Relaxed surfaces of SeGe12Si12O47 (P1)

Miller indices refer to the conventional cell with roughly a = 10.1 Å, b = 8.6 Å, c = 11.1 Å, alpha = 90.0°, beta = 90.0°, gamma = 90.0°. A slab's termination, or an adsorbate's site, needn't be the most stable one. Unless it was free, the lattice is the bulk crystal's, which may come from another functional.

A (011) slab (24 Ge, 94 O, 2 Se and 24 Si atoms), relaxed in r2SCAN with the first 65 atoms held:
144
Lattice="10.0996 0 0 -0.1596 14.0729 0 0 0 28.1192" pbc="T T F"
Si 1.263 13.784 11.809
O 4.312 2.873 11.922
O 9.237 2.918 11.916
Ge 3.624 6.805 11.899
Ge 8.671 6.85 11.878
Si 6.025 13.853 11.907
O 2.161 1.13 12.026
O 1.69 9.768 11.968
O 6.64 9.794 11.997
O 6.971 1.182 12.165
O 9.703 8.212 12.19
Si 0.127 4.144 12.329
Si 5.22 4.158 12.316
O 4.628 8.175 12.259
Ge 2.797 11.065 12.307
O 4.667 0.042 12.417
Ge 7.606 11.191 12.378
O 2.024 7.157 12.477
O 7.087 7.19 12.494
O 1.975 12.564 12.593
Ge 3.717 1.465 12.727
O 4.246 5.4 12.699
O 9.323 5.448 12.658
Si 1.103 8.47 12.744
O 6.572 12.555 12.724
Ge 8.546 1.598 12.808
Si 6.133 8.475 12.783
Se 9.488 13.705 12.993
O 1.019 3.801 13.636
O 6.178 3.833 13.578
O 3.709 10.756 13.742
O 8.574 10.827 13.78
O 1.068 8.808 14.331
O 3.609 1.8 14.429
O 6.157 8.789 14.377
O 8.394 2.168 14.463
O 6.868 0.193 15.308
Ge 1.071 4.143 15.339
Ge 6.116 4.132 15.291
O 4.117 7.145 15.349
Si 3.62 11.175 15.313
O 1.791 0.158 15.387
O 9.221 7.049 15.371
Si 8.598 11.128 15.378
O 4.514 12.503 15.577
Si 2.679 1.474 15.719
Si 7.613 1.572 15.747
O 4.479 4.502 15.697
O 2.075 5.527 15.686
O 7.149 5.475 15.675
Ge 0.074 8.46 15.704
Ge 5.132 8.505 15.742
O 9.564 12.381 15.724
O 2.1 11.469 15.794
O 7.108 11.479 15.915
O 9.591 4.476 15.965
O 1.703 2.717 16.097
Si 3.616 5.803 16.109
O 9.132 9.788 16.124
O 4.169 9.898 16.148
O 6.539 2.71 16.197
Si 8.65 5.777 16.205
Ge 1.071 12.811 16.205
Ge 6.102 12.877 16.161
O 8.641 1.276 16.962
O 4.574 1.034 7.877
O 9.577 1.018 7.965
O 2.169 7.988 7.992
O 7.24 7.976 7.956
O 1.616 5.433 8.61
O 6.703 5.427 8.563
O 4.022 12.385 8.641
O 4.639 9.78 8.716
O 9.053 12.373 8.694
O 2.271 2.647 8.786
Si 3.809 2.123 8.903
O 7.31 2.613 8.892
Ge 6.238 9.13 8.917
O 9.684 9.796 8.902
Si 8.849 2.102 9.014
O 4.673 3.487 8.959
O 9.716 3.463 9.025
Ge 1.194 9.146 8.989
O 2.159 10.588 9.098
O 7.176 10.581 9.063
Si 2.131 6.846 9.21
Si 7.183 6.846 9.182
Ge 4.627 13.905 9.211
Ge 9.659 13.881 9.271
Ge 1.244 3.929 9.401
Ge 6.289 3.95 9.381
Si 3.718 10.956 9.358
Si 8.7 10.972 9.444
O 3.847 1.025 10.135
O 8.48 6.587 10.14
O 1.077 7.765 10.1
O 6.105 7.765 10.053
O 3.438 6.563 10.154
O 1.024 13.537 10.196
O 8.913 0.99 10.253
O 5.99 13.551 10.273
O 3.912 11.157 10.966
O 8.747 11.259 11.044
O 1.206 4.325 11.108
O 6.231 4.432 11.063
O 3.718 1.27 16.964
O 1.102 8.289 17.131
O 6.226 8.304 17.084
O 3.656 5.97 17.747
O 8.518 6.079 17.824
O 1.231 4.531 17.925
O 6.153 4.588 17.909
O 3.542 11.911 17.931
O 5.883 13.172 17.898
O 8.602 11.771 18.033
O 0.836 13.073 17.95
Ge 3.709 1.627 18.678
Ge 8.728 1.649 18.672
Si 1.268 8.532 18.734
Si 6.079 8.681 18.668
Ge 2.308 5.635 18.817
Ge 7.095 5.796 18.825
Si 4.58 12.836 18.832
O 4.518 9.027 18.949
Si 9.606 12.792 18.873
O 2.059 2.029 19.04
Ge 3.657 10.533 19.05
O 7.113 2.132 19.082
Si 1.214 3.406 19.141
Si 6.214 3.477 19.137
O 2.028 9.911 19.129
O 6.905 9.979 19.18
O 4.691 2.93 19.307
O 9.772 2.917 19.289
Ge 8.597 10.522 19.299
O 9.164 0.137 19.388
O 1.939 7.214 19.407
O 6.456 7.29 19.436
O 4.164 0.142 19.451
Se 9.468 8.496 19.923
O 4.63 11.687 20.042
O 6.967 4.579 20.148
O 2.054 4.451 20.153
O 9.61 11.776 20.188
